Relaxed structures: Cmcm TiSi2(001) on C2/m Sr2Ru3O10(100)

3 cells of TiSi2(001) on 2 of Sr2Ru3O10(100), with [310] along [011]; the film is strained by +4.6% and −3.1% in the plane and −0.9% along its normal. The learned potential PET-MAD placed the film on the substrate, for up to three pairs of terminations. DFT then relaxed up to 6 Å on each side of the interface, with the rest of the substrate held and the rest of the film rigid, and the same atoms of each slab alone.

The interface (60 O, 18 Ru, 42 Si, 12 Sr and 21 Ti atoms), relaxed in r2SCAN+rVV10:
153
Lattice="5.5284 6.5412 0 -5.5284 6.5412 0 0 0 40.32" pbc="T T F"
O 0.013 2.201 6.871
O 0.013 8.742 6.871
Sr -2.756 8.69 7.002
Sr 2.772 8.69 7.002
O 0.008 6.142 7.121
O 0.008 12.683 7.121
O -2.757 6.132 7.313
O 2.771 6.132 7.313
O -1.36 3.977 8.338
O 1.377 3.977 8.337
O -1.36 10.518 8.338
O 1.377 10.518 8.337
Ru 0.007 2.687 8.592
Ru -4.272 5.96 8.553
Ru -1.239 5.96 8.551
Ru 1.256 5.96 8.553
Ru 4.289 5.96 8.551
Ru 0.007 9.228 8.592
O -4.107 7.871 8.873
O -1.403 7.87 8.869
O 1.421 7.871 8.873
O 4.125 7.87 8.869
O -2.756 5.72 9.705
O 2.772 5.72 9.705
O 0.009 5.767 10.03
O 0.009 12.308 10.03
O 0.011 2.801 10.4
O 0.011 9.343 10.4
Sr -2.759 9.749 10.438
Sr 2.77 9.749 10.438
Sr 0 0.801 12.04
Sr 0 7.343 12.04
O -2.764 7.798 12.05
O 2.764 7.799 12.05
O -2.764 4.651 12.433
O 2.764 4.651 12.433
O 0 4.701 12.7
O 0 11.242 12.7
O -1.392 2.652 13.807
O 1.392 2.652 13.807
O -1.392 9.193 13.807
O 1.392 9.193 13.807
Ru -1.498 4.597 13.9
Ru 1.498 4.597 13.9
Ru -2.764 7.868 13.9
Ru 2.764 7.868 13.9
Ru -1.498 11.138 13.9
Ru 1.498 11.138 13.9
O -4.137 6.543 13.993
O -1.392 6.543 13.993
O 1.392 6.543 13.993
O 4.137 6.543 13.993
O 0 4.493 15.1
O 0 11.035 15.1
O -2.764 4.543 15.367
O 2.764 4.543 15.367
Sr 0 1.852 15.76
O -2.764 7.937 15.75
O 2.764 7.937 15.75
Sr 0 8.393 15.76
Sr -2.98 6.011 17.184
Sr 2.602 5.874 17.329
O -0.159 6.423 17.307
O 0.043 13.017 17.348
O 2.216 9.906 17.629
O 0.034 3.178 18.123
O -0.544 9.733 18.153
Ru -1.76 3.192 18.568
O 2.484 3.386 18.567
O 3.852 7.846 18.817
O -1.674 5.046 19.087
Ru -0.274 6.487 19.1
Ru 5.323 6.533 19.131
Ru 1.037 9.782 19.147
O 1.055 7.898 19.245
O 1.106 11.647 19.456
O 3.986 5.303 19.633
O -1.593 7.738 19.619
Ru 1.03 3.26 19.762
O 0.976 5.289 19.84
Ru -1.554 9.761 19.791
O 0.965 1.267 19.904
Sr 2.603 6.941 20.724
Sr -2.946 6.3 20.856
O 2.464 3.406 21.314
O -0.514 9.216 21.985
O -0.262 2.686 22.063
O -0.465 6.597 22.077
O 5.049 6.604 22.093
O 2.358 9.002 22.371
Si 0.194 1.369 23
Si -1.007 7.953 23
Ti 2.315 3.809 23.088
Si 0.55 5.811 23.257
Si 4.131 5.77 23.32
Ti 0.665 10.007 23.339
Ti -1.505 3.442 23.358
Si 2.323 7.781 23.548
Si -3.205 5.419 23.632
Ti -3.204 7.587 24.866
Si 0.506 3.096 24.996
Si -1.265 5.573 25.046
Si -1.374 9.644 24.97
Si 0.407 12.115 25.065
Si 2.323 5.594 25.192
Ti 0.485 7.584 25.223
Ti 4.169 7.584 25.235
Si 2.327 9.639 25.235
Si 0.536 1.575 26.831
Si -1.409 8.12 26.821
Ti 2.33 3.635 26.893
Ti -1.321 3.655 26.909
Si -3.196 5.608 26.852
Si 0.495 5.573 26.896
Si 4.157 5.575 26.898
Ti 0.445 10.196 26.905
Si 2.325 8.043 26.952
Si 0.485 3.137 28.656
Si -1.358 5.613 28.656
Si 2.327 5.613 28.656
Ti -3.2 7.559 28.655
Ti 0.485 7.559 28.655
Ti 4.171 7.559 28.655
Si -1.358 9.678 28.656
Si 2.327 9.678 28.656
Si 0.484 12.155 28.656
Si 0.485 1.525 30.405
Ti -1.358 3.665 30.371
Ti 2.328 3.665 30.371
Si -3.201 5.61 30.4
Si 0.484 5.61 30.4
Si 4.17 5.61 30.4
Si -1.358 8.066 30.405
Si 2.328 8.066 30.405
Ti 0.485 10.207 30.371
Si 0.486 3.154 32.146
Si -1.356 9.695 32.146
Si 2.329 9.695 32.146
Si -1.355 5.604 32.195
Si 2.331 5.604 32.195
Ti -3.199 7.579 32.168
Ti 0.486 7.579 32.168
Ti 4.172 7.579 32.168
Si 0.488 12.145 32.195
Ti -1.355 3.625 33.854
Ti 2.33 3.625 33.854
Si -3.201 5.577 33.862
Si 0.484 5.577 33.862
Si 4.17 5.577 33.862
Ti 0.488 10.167 33.854
Si 0.486 1.726 34.036
Si -1.356 8.267 34.036
Si 2.329 8.267 34.036

The strained slab of Cmcm TiSi2(001) alone (42 Si and 21 Ti atoms), relaxed in r2SCAN+rVV10:
63
Lattice="5.5284 6.5412 0 -5.5284 6.5412 0 0 0 24" pbc="T T F"
Si 0.889 2.002 6.605
Si -0.954 8.543 6.604
Si 2.732 8.543 6.605
Ti -0.954 3.943 6.789
Ti 2.732 3.943 6.789
Si -2.797 5.891 6.751
Si 0.889 5.891 6.752
Si 4.574 5.891 6.752
Ti 0.889 10.484 6.789
Ti -0.954 1.359 8.448
Si -4.64 5.943 8.407
Si -0.954 5.943 8.407
Si 2.731 5.943 8.407
Ti -2.797 7.901 8.448
Ti 0.889 7.9 8.448
Si -2.797 3.442 8.467
Si 0.889 3.442 8.467
Si -0.954 9.984 8.467
Si 0.889 1.851 10.229
Ti -0.954 3.969 10.244
Ti 2.731 3.969 10.244
Si -2.797 5.914 10.225
Si 0.888 5.914 10.225
Si 4.574 5.914 10.225
Si -0.954 8.392 10.229
Si 2.732 8.392 10.229
Ti 0.889 10.51 10.244
Ti -0.954 1.333 12.004
Si -2.797 3.453 12.005
Si 0.888 3.453 12.005
Si -4.64 5.929 12.005
Si -0.955 5.929 12.005
Si 2.731 5.929 12.005
Ti -2.797 7.874 12.004
Ti 0.889 7.874 12.004
Si -0.954 9.994 12.005
Ti -0.954 3.981 13.72
Ti 2.732 3.981 13.72
Si -2.798 5.926 13.749
Si 0.888 5.926 13.749
Si 4.574 5.926 13.749
Ti 0.889 10.522 13.72
Si 0.889 1.84 13.754
Si -0.954 8.381 13.754
Si 2.732 8.381 13.754
Ti -0.953 1.353 15.517
Si -2.795 3.469 15.495
Si 0.89 3.469 15.495
Si -4.636 5.919 15.544
Si -0.951 5.919 15.544
Si 2.735 5.919 15.544
Ti -2.795 7.894 15.517
Ti 0.89 7.895 15.517
Si -0.953 10.011 15.495
Ti -0.951 3.941 17.203
Ti 2.734 3.941 17.203
Si -2.797 5.892 17.211
Si 0.888 5.892 17.211
Si 4.574 5.892 17.211
Ti 0.892 10.482 17.203
Si 0.89 2.041 17.385
Si -0.952 8.582 17.385
Si 2.733 8.582 17.385
